Relaxed structures from a DFT study of the asymmetric 55.9° tilt grain boundary about [110], (-1 1 11)/(-7 7 5) in CsCl-type NiAl

They can include metastable forms and reference structures, such as a clean host or a free molecule. Learned potentials proposed many of the starting structures, and made any amorphous part.

A form of the boundary (187 Al and 187 Ni atoms), relaxed in r2SCAN:
374
Lattice="4.05 0 0.0001 2.025 22.4582 0.0101 0.0197 6.6766 48.925" pbc="T T T"
Ni 3.037 21.452 0.125
Al 1.013 9.219 0.258
Ni 5.062 19.447 0.374
Al 3.038 7.211 0.518
Ni 3.037 17.439 0.639
Al 1.013 5.204 0.776
Ni 5.062 15.429 0.9
Al 3.038 3.197 1.034
Ni 3.038 13.418 1.164
Al 1.013 1.184 1.291
Ni 1.013 11.404 1.416
Al 5.062 21.635 1.547
Ni 3.037 9.399 1.672
Al 3.037 19.629 1.804
Ni 1.013 7.394 1.936
Al 5.062 17.625 2.058
Ni 3.038 5.385 2.199
Al 3.037 15.614 2.313
Ni 1.013 3.374 2.451
Al 5.062 13.594 2.576
Ni 3.037 1.369 2.702
Al 3.038 11.581 2.842
Ni 3.037 21.822 2.965
Al 1.013 9.578 3.103
Ni 5.062 19.818 3.223
Al 3.038 7.576 3.356
Ni 3.037 17.808 3.485
Al 1.013 5.566 3.612
Ni 5.062 15.789 3.723
Al 3.038 3.556 3.873
Ni 3.037 13.779 3.98
Al 1.013 1.556 4.132
Ni 1.013 11.767 4.262
Al 5.062 22.009 4.388
Ni 3.038 9.755 4.539
Al 3.037 20.004 4.641
Ni 1.013 7.742 4.777
Al 5.062 17.988 4.887
Ni 3.038 5.737 5.023
Al 3.037 15.972 5.139
Ni 1.013 3.749 5.288
Al 5.063 13.961 5.404
Ni 3.038 1.751 5.553
Al 3.038 11.95 5.675
Ni 3.037 22.205 5.815
Al 1.014 9.931 5.94
Ni 5.062 20.18 6.073
Al 3.038 7.91 6.201
Ni 3.037 18.155 6.298
Al 1.014 5.918 6.473
Ni 5.062 16.152 6.554
Al 3.038 3.938 6.738
Ni 3.037 14.169 6.82
Al 1.013 1.953 6.979
Ni 1.014 12.15 7.098
Al 5.063 22.381 7.211
Ni 3.039 10.078 7.358
Al 3.036 20.348 7.459
Ni 1.014 8.069 7.629
Al 5.062 18.33 7.715
Ni 3.039 6.112 7.909
Al 3.037 16.348 7.994
Ni 1.014 4.16 8.207
Al 5.063 14.373 8.232
Ni 3.039 2.132 8.415
Al 3.039 12.31 8.462
Ni 3.038 22.548 8.606
Al 1.014 10.269 8.73
Ni 5.06 20.511 8.87
Al 3.039 8.247 9.084
Ni 3.037 18.493 9.098
Al 1.014 6.325 9.426
Ni 5.062 16.575 9.49
Al 3.039 4.348 9.63
Ni 3.039 14.588 9.664
Al 1.014 2.277 9.8
Ni 1.014 12.531 9.816
Al 5.063 22.714 9.99
Ni 3.039 10.373 10.117
Al 3.034 20.667 10.283
Ni 1.015 8.498 10.579
Al 5.062 18.746 10.556
Ni 1.014 4.443 11.035
Ni 3.04 6.703 10.988
Al 5.064 14.734 11.04
Al 3.039 16.702 11.048
Ni 3.04 2.402 11.213
Al 3.039 12.623 11.179
Al 1.014 10.741 11.402
Ni 3.038 22.823 11.383
Ni 5.057 20.901 11.559
Al 1.015 6.591 12.33
Al 3.04 4.627 12.425
Al 3.04 8.999 12.389
Ni 5.065 17.276 12.38
Ni 1.014 12.858 12.507
Ni 3.04 14.568 12.515
Al 1.015 2.498 12.595
Al 3.042 18.907 12.804
Al 5.065 22.975 12.777
Ni 1.013 10.507 13.645
Al 5.065 15.194 13.644
Ni 1.016 4.541 13.811
Ni 3.04 6.882 13.784
Ni 5.068 20.065 13.753
Ni 3.04 2.657 13.934
Al 3.039 11.924 13.869
Ni 3.041 16.656 14.01
Al 3.042 21.463 14.029
Al 1.016 8.298 14.468
Al 5.067 17.867 14.748
Ni 1.015 13.039 14.877
Ni 3.041 9.613 15.038
Al 3.041 4.814 15.138
Ni 5.066 22.655 15.07
Al 3.041 14.402 15.264
Ni 3.042 19.185 15.311
Al 3.041 24.077 15.313
Ni 1.016 6.214 15.679
Al 1.018 10.885 15.921
Ni 5.067 15.679 15.991
Al 5.068 20.453 16.077
Al 3.042 7.435 16.28
Ni 3.041 2.655 16.36
Ni 3.042 12.21 16.46
Al 3.042 16.986 16.529
Ni 3.043 21.784 16.613
Al 1.017 3.99 16.802
Ni 1.017 8.677 16.921
Al 1.018 13.502 17.179
Ni 5.068 18.255 17.199
Al 5.068 22.965 17.425
Ni 3.043 5.245 17.51
Al 3.043 9.98 17.597
Ni 3.044 14.81 17.764
Al 3.043 19.541 17.824
Ni 3.043 24.269 17.963
Al 1.018 6.533 18.124
Ni 1.019 11.282 18.282
Al 5.07 16.072 18.403
Ni 5.069 20.781 18.519
Al 3.044 3.077 18.697
Ni 3.045 7.801 18.778
Al 3.044 12.575 18.914
Ni 3.045 17.342 19.025
Al 3.045 22.063 19.149
Ni 1.02 4.359 19.305
Al 1.02 9.089 19.408
Ni 1.02 13.87 19.585
Al 5.07 18.603 19.667
Ni 5.07 23.339 19.824
Al 3.045 5.629 19.951
Ni 3.045 10.377 20.067
Al 3.045 15.145 20.204
Ni 3.046 19.864 20.315
Al 3.045 24.615 20.452
Ni 1.02 6.911 20.592
Al 1.021 11.657 20.72
Ni 5.071 16.412 20.85
Al 5.071 21.148 20.97
Ni 3.046 3.434 21.121
Al 3.046 8.191 21.226
Ni 3.046 12.947 21.362
Al 3.046 17.688 21.487
Ni 3.046 22.424 21.618
Al 1.021 4.718 21.754
Ni 1.021 9.464 21.877
Al 1.021 14.219 22.02
Ni 5.071 18.958 22.128
Al 5.071 23.701 22.271
Ni 3.046 6.002 22.389
Al 3.046 10.747 22.521
Ni 3.046 15.498 22.651
Al 3.047 20.239 22.777
Ni 3.046 24.988 22.91
Al 1.022 7.275 23.044
Ni 1.021 12.02 23.164
Al 5.072 16.773 23.304
Ni 5.072 21.514 23.429
Al 3.047 3.808 23.562
Ni 3.047 8.555 23.683
Al 3.047 13.3 23.817
Ni 3.047 18.052 23.94
Al 3.047 22.793 24.073
Ni 1.023 5.085 24.205
Al 1.023 9.833 24.333
Ni 5.073 14.578 24.461
Al 5.073 19.324 24.589
Ni 5.073 24.072 24.717
Al 3.048 6.364 24.849
Ni 3.048 11.105 24.982
Al 3.048 15.857 25.105
Ni 3.048 20.602 25.239
Al 3.048 25.349 25.36
Ni 1.024 7.643 25.493
Al 1.024 12.384 25.618
Ni 5.074 17.137 25.758
Al 5.074 21.881 25.878
Ni 3.049 4.169 26.012
Al 3.049 8.917 26.145
Ni 3.049 13.658 26.271
Al 3.049 18.41 26.401
Ni 3.05 23.155 26.533
Al 1.024 5.456 26.651
Ni 1.024 10.198 26.794
Al 5.074 14.938 26.902
Ni 5.075 19.693 27.045
Al 5.074 24.439 27.168
Ni 3.049 6.733 27.304
Al 3.049 11.468 27.435
Ni 3.05 16.21 27.56
Al 3.05 20.966 27.696
Ni 3.049 25.723 27.801
Al 1.024 8.009 27.952
Ni 1.025 12.745 28.072
Al 5.075 17.5 28.202
Ni 5.075 22.246 28.33
Al 3.05 4.542 28.47
Ni 3.05 9.293 28.607
Al 3.05 14.012 28.718
Ni 3.05 18.78 28.855
Al 3.05 23.528 28.971
Ni 1.025 5.818 29.098
Al 1.025 10.554 29.255
Ni 5.075 15.286 29.337
Al 5.075 20.068 29.514
Ni 5.076 24.798 29.617
Al 3.051 7.094 29.773
Ni 3.05 11.815 29.897
Al 3.051 16.582 30.008
Ni 3.051 21.356 30.144
Al 3.051 26.079 30.225
Ni 1.026 8.376 30.403
Al 1.026 13.085 30.519
Ni 5.076 17.875 30.64
Al 5.077 22.624 30.798
Ni 3.052 4.888 30.959
Al 3.052 9.615 31.098
Ni 3.051 14.346 31.158
Al 3.052 19.176 31.325
Ni 3.053 23.912 31.412
Al 1.027 6.192 31.497
Ni 1.028 10.902 31.723
Al 5.077 15.655 31.743
Ni 5.078 20.48 32.001
Al 5.079 25.167 32.12
Ni 3.053 7.373 32.309
Al 3.053 12.171 32.393
Ni 3.053 16.947 32.462
Al 3.054 21.721 32.642
Ni 3.055 26.502 32.562
Al 1.028 8.704 32.845
Ni 1.029 13.478 32.931
Al 5.078 18.271 33.001
Ni 5.079 22.942 33.243
Al 3.054 5.08 33.609
Ni 3.053 9.972 33.611
Al 3.055 14.755 33.658
Al 3.054 24.343 33.784
Ni 1.029 6.502 33.852
Ni 3.054 19.544 33.884
Ni 5.081 16.118 34.045
Al 1.029 11.29 34.174
Al 5.079 20.858 34.454
Al 3.054 7.694 34.893
Ni 3.055 12.501 34.912
Ni 3.055 26.5 34.988
Al 3.056 17.233 35.053
Ni 3.055 22.275 35.138
Ni 5.08 24.616 35.111
Ni 1.028 9.092 35.169
Al 1.03 13.962 35.278
Ni 5.082 18.649 35.277
Al 1.031 6.181 36.145
Al 3.053 10.25 36.118
Al 5.08 26.659 36.327
Ni 3.056 14.589 36.407
Ni 5.081 16.299 36.415
Ni 1.031 11.881 36.542
Al 3.056 20.157 36.533
Al 3.056 24.53 36.497
Al 5.08 22.566 36.592
Ni 1.039 8.256 37.363
Ni 3.057 6.333 37.539
Al 5.081 18.416 37.52
Al 3.056 16.533 37.743
Ni 3.055 26.755 37.709
Al 3.057 12.455 37.874
Al 1.032 14.422 37.882
Ni 3.056 22.454 37.934
Ni 5.081 24.714 37.887
Ni 5.081 20.659 38.343
Al 1.034 10.411 38.366
Al 3.061 8.49 38.639
Ni 3.056 18.784 38.805
Al 1.032 6.443 38.932
Ni 5.081 16.626 39.106
Al 5.081 26.879 39.122
Ni 3.057 14.569 39.258
Al 3.056 24.809 39.292
Ni 1.033 12.582 39.432
Al 5.081 22.832 39.496
Ni 3.059 10.664 39.824
Al 3.056 20.909 39.838
Ni 1.035 8.646 40.052
Al 5.081 18.887 40.192
Ni 3.057 6.609 40.316
Al 3.056 16.847 40.46
Ni 3.057 27.024 40.507
Al 1.032 14.784 40.69
Ni 5.082 24.997 40.715
Al 3.058 12.808 40.928
Ni 3.057 23.044 41.013
Al 1.034 10.826 41.207
Ni 5.082 21.087 41.293
Al 3.059 8.809 41.463
Ni 3.056 19.079 41.564
Al 1.033 6.776 41.711
Ni 5.081 17.007 41.824
Al 5.082 27.204 41.943
Ni 3.058 14.987 42.102
Al 3.057 25.218 42.184
Ni 1.034 13.004 42.368
Al 5.082 23.238 42.449
Ni 3.058 11.002 42.624
Al 3.057 21.246 42.721
Ni 1.033 8.977 42.849
Al 5.082 19.226 42.982
Ni 3.058 6.952 43.107
Al 3.057 17.206 43.247
Ni 3.057 27.406 43.369
Al 1.033 15.196 43.518
Ni 5.082 25.408 43.634
Al 3.058 13.185 43.783
Ni 3.057 23.42 43.899
Al 1.033 11.169 44.035
Ni 5.082 21.415 44.145
Al 3.058 9.153 44.281
Ni 3.057 19.401 44.383
Al 1.033 7.148 44.534
Ni 5.082 17.39 44.66
Al 5.083 27.601 44.79
Ni 3.058 15.378 44.942
Al 3.057 25.601 45.049
Ni 1.033 13.368 45.199
Al 5.082 23.591 45.31
Ni 3.058 11.349 45.437
Al 3.057 21.581 45.566
Ni 1.033 9.339 45.699
Al 5.082 19.579 45.819
Ni 3.058 7.335 45.957
Al 3.057 17.576 46.08
Ni 3.058 27.788 46.22
Al 1.033 15.563 46.347
Ni 5.082 25.782 46.471
Al 3.058 13.542 46.609
Ni 3.058 23.772 46.723
Al 1.033 11.532 46.864
Ni 5.082 21.763 46.986
Al 3.058 9.528 47.118
Ni 3.058 19.757 47.25
Al 1.033 7.522 47.375
Ni 5.083 17.753 47.506
Al 5.083 27.973 47.631
Ni 3.058 15.739 47.758
Al 3.057 25.96 47.888
Ni 1.033 13.728 48.022
Al 5.082 23.953 48.146
Ni 3.058 11.718 48.283
Al 3.057 21.946 48.404
Ni 1.033 9.71 48.548
Al 5.083 19.938 48.664
Ni 3.058 7.705 48.797
Al 3.057 17.906 48.925

A form of the boundary (188 Al and 188 Ni atoms), relaxed in r2SCAN:
376
Lattice="4.05 0 -0.0011 2.025 22.4582 0.002 -2.014 9.1407 49.2801" pbc="T T T"
Ni 2.025 0 0
Al 2.025 10.219 0.123
Ni 2.025 20.455 0.256
Al 4.05 8.205 0.373
Ni 4.05 18.455 0.548
Al 2.025 6.192 0.628
Ni 2.025 16.443 0.787
Al 4.05 4.191 0.883
Ni 4.05 14.44 1.045
Al 2.025 2.181 1.153
Ni 2.025 12.422 1.286
Al 2.025 22.629 1.428
Ni 4.05 10.409 1.528
Al 4.05 20.634 1.7
Ni 2.025 8.398 1.781
Al 2.025 18.632 1.961
Ni 4.05 6.384 2.053
Al 4.05 16.628 2.214
Ni 2.025 4.359 2.304
Al 2.025 14.621 2.462
Ni 4.05 2.353 2.571
Al 4.049 12.611 2.703
Ni 4.051 22.815 2.845
Al 2.025 10.598 2.946
Ni 2.025 20.817 3.126
Al 4.05 8.588 3.195
Al 2.025 6.567 3.442
Ni 4.05 18.809 3.399
Ni 2.025 16.798 3.639
Al 4.05 4.545 3.706
Ni 4.05 14.799 3.875
Al 2.025 2.533 4.001
Ni 2.024 12.797 4.12
Al 2.025 22.992 4.295
Ni 4.049 10.799 4.361
Ni 2.025 8.782 4.613
Al 4.05 21.006 4.559
Ni 4.049 6.73 4.841
Al 2.025 18.983 4.807
Ni 2.025 4.725 5.119
Al 4.049 16.966 5.078
Al 2.024 14.98 5.328
Ni 0 2.751 5.409
Al 4.049 12.994 5.555
Ni 4.049 23.199 5.733
Al 2.025 10.977 5.768
Al 4.05 8.94 5.99
Ni 2.025 21.171 6.035
Al 2.024 6.928 6.222
Ni 4.05 19.133 6.192
Al 4.05 4.921 6.543
Ni 2.024 17.152 6.541
Al 2.025 2.954 6.847
Ni 4.049 15.178 6.771
Ni 2.024 13.148 7.005
Al 2.024 23.427 7.123
Ni 4.05 11.146 7.178
Ni 2.025 9.129 7.382
Al 4.049 21.316 7.406
Ni 4.049 7.051 7.605
Al 2.024 19.313 7.638
Ni 2.025 5.171 7.975
Al 4.049 17.405 8.026
Al 2.024 15.311 8.194
Ni 0 3.292 8.321
Al 4.049 13.296 8.419
Ni 4.049 23.577 8.51
Al 2.024 11.279 8.598
Al 4.049 9.245 8.767
Ni 2.024 21.541 8.766
Al 2.024 7.33 8.955
Ni 2.025 17.408 9.46
Al 2.025 3.433 9.599
Ni 4.049 15.55 9.649
Al 0 5.528 9.826
Ni 2.024 13.437 9.815
Al 2.024 23.735 9.914
Ni 4.049 11.299 10.036
Ni 2.024 9.387 10.114
Al 2.026 19.575 10.211
Al 4.049 21.797 10.166
Al 2.024 15.592 11.037
Ni -0.001 3.407 11.17
Ni 2.024 6.703 11.151
Al 4.049 13.494 11.208
Al 4.049 17.54 11.211
Ni 4.049 24.228 11.156
Al 4.049 8.119 11.399
Al 2.024 11.559 11.383
Ni 2.024 21.456 11.416
Al 2.024 4.409 12.124
Ni 2.024 18.523 12.314
Ni 2.024 9.212 12.468
Ni 2.024 13.8 12.531
Ni 4.047 22.291 12.506
Ni -0.001 5.794 12.561
Ni 4.049 15.442 12.648
Al 2.023 23.635 12.657
Al 4.05 19.988 12.765
Al 4.049 10.525 12.889
Al 2.024 6.997 13.472
Ni 4.048 24.77 13.522
Al 2.024 16.388 13.595
Ni 2.023 11.654 13.764
Al -0.002 3.628 13.88
Ni 4.05 17.789 13.937
Ni 2.024 21.333 13.86
Ni -0.001 8.287 14.005
Al 4.049 13.127 14.013
Ni 2.023 4.816 14.593
Al 2.024 19.028 14.744
Al 4.049 22.602 14.704
Al 2.024 9.536 14.809
Ni 2.023 14.274 14.913
Al -0.001 6.112 15.195
Ni 2.024 23.92 15.175
Al 4.048 15.614 15.321
Ni 4.05 10.901 15.379
Ni 4.049 20.276 15.399
Ni 2.024 7.358 15.879
Al 4.049 25.158 15.852
Ni 2.023 16.852 16.029
Al 2.024 12.151 16.073
Al 2.024 21.621 16.257
Ni -0.001 3.961 16.423
Al -0.001 8.669 16.524
Ni 4.049 13.456 16.598
Al 4.048 18.135 16.594
Ni 4.049 22.972 17.027
Al 2.024 5.22 17.056
Ni 2.024 9.973 17.196
Al 2.024 14.713 17.269
Ni 2.024 19.392 17.253
Al 2.024 24.221 17.607
Ni -0.001 6.488 17.69
Al -0.001 11.252 17.832
Ni 4.049 15.986 17.864
Al 4.049 20.685 17.964
Al 2.024 7.773 18.337
Ni 4.049 25.499 18.262
Ni 2.024 12.534 18.473
Al 2.024 17.252 18.489
Ni 2.024 21.99 18.687
Al -0.001 4.313 18.867
Ni -0.001 9.059 18.99
Al 4.049 13.803 19.076
Ni 4.048 18.507 19.132
Al 4.049 23.278 19.402
Ni 2.024 5.574 19.501
Al 2.024 10.337 19.641
Ni 2.024 15.071 19.708
Al 2.024 19.785 19.773
Ni 2.024 24.576 20.033
Al -0.001 6.867 20.14
Ni -0.002 11.619 20.284
Al 4.049 16.342 20.334
Ni 4.048 21.054 20.45
Al 4.049 25.849 20.682
Ni 2.024 8.142 20.793
Al 2.023 12.894 20.917
Ni 2.024 17.608 20.967
Al 2.024 22.351 21.139
Ni -0.002 4.67 21.303
Al -0.001 9.429 21.44
Ni 4.048 14.167 21.539
Al 4.049 18.883 21.61
Ni 4.048 23.645 21.814
Al 2.024 5.951 21.945
Ni 2.023 10.712 22.096
Al 2.024 15.437 22.175
Ni 2.024 20.154 22.255
Al 2.024 24.927 22.464
Ni -0.001 7.235 22.585
Al -0.001 11.989 22.736
Ni 4.049 16.712 22.8
Al 4.049 21.436 22.923
Ni 4.049 26.212 23.107
Al 2.024 8.517 23.243
Ni 2.024 13.262 23.375
Al 2.024 17.978 23.441
Ni 2.024 22.721 23.585
Al -0.001 5.034 23.74
Ni -0.001 9.805 23.896
Al -0.001 14.534 24.006
Ni 4.049 19.249 24.081
Al 4.049 24.004 24.249
Ni 2.024 6.312 24.379
Al 2.024 11.078 24.553
Ni 2.024 15.802 24.639
Al 2.024 20.527 24.725
Ni 2.024 25.292 24.899
Al -0.001 7.6 25.029
Ni -0.001 12.356 25.198
Al 4.049 17.07 25.273
Ni 4.049 21.8 25.383
Al 4.049 26.571 25.538
Ni 2.024 8.884 25.693
Al 2.024 13.626 25.837
Ni 2.024 18.343 25.904
Al 2.024 23.088 26.036
Ni -0.001 5.392 26.172
Al -0.001 10.168 26.355
Ni -0.001 14.893 26.478
Al 4.049 19.616 26.543
Ni 4.049 24.37 26.693
Al 2.024 6.678 26.815
Ni 2.024 11.451 27.023
Al 2.024 16.168 27.103
Ni 2.024 20.893 27.182
Al 2.024 25.653 27.334
Ni -0.001 7.959 27.464
Al -0.001 12.722 27.668
Ni -0.001 17.438 27.74
Al 4.049 22.176 27.838
Ni 4.049 26.934 27.976
Al 2.024 9.254 28.14
Ni 2.024 13.996 28.312
Al 2.024 18.711 28.362
Ni 2.024 23.463 28.486
Al -0.001 5.756 28.597
Ni -0.001 10.551 28.828
Al -0.001 15.263 28.944
Ni 4.049 19.986 28.994
Al 4.048 24.738 29.139
Ni 2.024 7.028 29.245
Al 2.024 11.819 29.505
Ni 2.024 16.533 29.571
Al 2.024 21.268 29.638
Ni 2.024 26.031 29.778
Al -0.002 8.327 29.877
Ni -0.001 13.097 30.147
Al -0.001 17.801 30.202
Ni 4.049 22.546 30.289
Al 4.048 27.291 30.412
Ni 2.023 9.615 30.592
Al 2.024 14.353 30.79
Ni 2.024 19.07 30.805
Al 2.024 23.831 30.942
Ni -0.002 6.106 31.016
Al -0.001 10.92 31.314
Ni -0.002 15.618 31.415
Al 4.049 20.353 31.446
Ni 4.048 25.117 31.588
Al 2.023 7.383 31.671
Ni 2.023 12.212 32.025
Al 2.023 16.892 32.009
Ni 2.024 21.632 32.083
Al 2.023 26.384 32.222
Ni -0.002 8.633 32.251
Al -0.001 13.469 32.685
Ni -0.002 18.149 32.68
Al 4.048 22.936 32.755
Ni 4.048 27.644 32.856
Al 2.023 9.983 33.021
Ni 2.024 14.752 33.25
Al 2.023 19.454 33.206
Al -0.002 6.446 33.426
Ni 2.023 24.246 33.399
Ni -0.002 11.329 33.879
Ni -0.002 20.704 33.899
Al -0.001 15.99 33.958
Ni 2.023 7.685 34.103
Al 4.049 25.492 34.084
Ni 2.024 17.33 34.365
Al 2.023 12.577 34.534
Al 2.023 22.069 34.47
Al -0.002 9.002 34.574
Ni 2.024 26.788 34.685
Ni -0.002 13.815 35.341
Al -0.001 18.478 35.266
Ni 4.048 23.317 35.273
Ni 2.023 10.271 35.419
Al 4.049 27.977 35.399
Ni 2.024 19.95 35.515
Al 2.023 15.217 35.683
Ni 0 6.835 35.757
Al 2.023 24.607 35.806
Al -0.001 21.08 36.39
Al -0.002 11.616 36.514
Al 2.024 7.969 36.621
Ni -0.001 16.163 36.631
Ni 2.024 17.804 36.748
Ni 4.048 25.811 36.718
Ni 0 9.313 36.773
Ni 2.024 22.392 36.81
Ni 2.023 13.081 36.965
Al 2.023 27.195 37.155
Ni 2.024 10.148 37.863
Al 2.023 20.046 37.895
Al -0.001 23.486 37.879
Ni -0.002 7.376 38.122
Al -0.002 14.064 38.067
Al -0.002 18.111 38.071
Ni 2.024 24.901 38.127
Ni 4.048 28.197 38.108
Al 2.023 16.012 38.242
Al -0.002 9.807 39.113
Al 2.022 12.029 39.067
Ni -0.002 20.305 39.243
Ni 2.023 22.218 39.164
Al 2.023 7.869 39.364
Ni 2.023 18.167 39.464
Al 4.047 26.076 39.452
Ni -0.002 16.055 39.63
Al 2.023 28.171 39.679
Ni 2.023 14.197 39.819
Al 2.023 24.275 40.324
Ni 2.023 10.063 40.512
Al -0.002 22.36 40.512
Al 2.023 20.325 40.681
Ni -0.002 8.028 40.768
Al -0.002 18.308 40.86
Ni 4.048 28.312 40.958
Al 2.023 16.293 41.084
Al -0.002 14.199 41.253
Ni 2.023 26.433 41.303
Al 2.023 12.292 41.64
Ni -0.002 24.554 41.674
Al -0.002 10.288 41.873
Ni 2.023 22.475 41.897
Ni -0.002 20.459 42.1
Al 2.023 8.177 42.155
Ni 2.024 18.457 42.273
Al 2.022 28.651 42.432
Ni -0.002 16.427 42.508
Ni 2.023 14.453 42.738
Al -0.002 26.684 42.735
Ni -0.002 12.471 43.087
Al 2.023 24.676 43.056
Ni 2.023 10.433 43.244
Al -0.002 22.665 43.288
Ni -0.002 8.405 43.545
Al 2.023 20.627 43.51
Al -0.002 18.611 43.723
Ni 4.047 28.854 43.87
Al 2.023 16.624 43.951
Al -0.002 14.638 44.201
Ni 2.022 26.879 44.16
Ni -0.002 24.874 44.437
Al 2.023 12.621 44.472
Al -0.002 10.599 44.719
Ni 2.022 22.823 44.665
Ni -0.002 20.805 44.918
Al 2.022 8.612 44.984
Ni 2.023 18.807 45.159
Al 2.022 29.072 45.278
Ni -0.002 16.806 45.403
Ni 2.023 14.807 45.639
Al -0.003 27.06 45.572
Al 2.023 25.038 45.837
Ni -0.002 12.795 45.88
Al -0.003 23.017 46.084
Ni 2.023 10.788 46.152
Al 2.023 21.006 46.332
Ni -0.003 8.789 46.433
Al -0.002 18.993 46.575
Ni -0.003 29.251 46.707
Al 2.022 16.984 46.816
Ni 2.022 27.246 46.974
Al -0.002 14.977 47.065
Ni -0.003 25.22 47.225
Al 2.023 12.972 47.317
Ni 2.022 23.206 47.498
Al -0.002 10.971 47.579
Ni -0.002 21.195 47.751
Al 2.022 8.976 47.85
Ni 2.023 19.182 47.992
Al 2.022 29.423 48.126
Ni -0.003 17.165 48.233
Al -0.003 27.414 48.395
Ni 2.023 15.161 48.491
Ni -0.002 13.15 48.731
Al 2.022 25.412 48.65
Al -0.003 23.399 48.905
Ni 2.023 11.15 49.023
Al 2.022 21.385 49.156
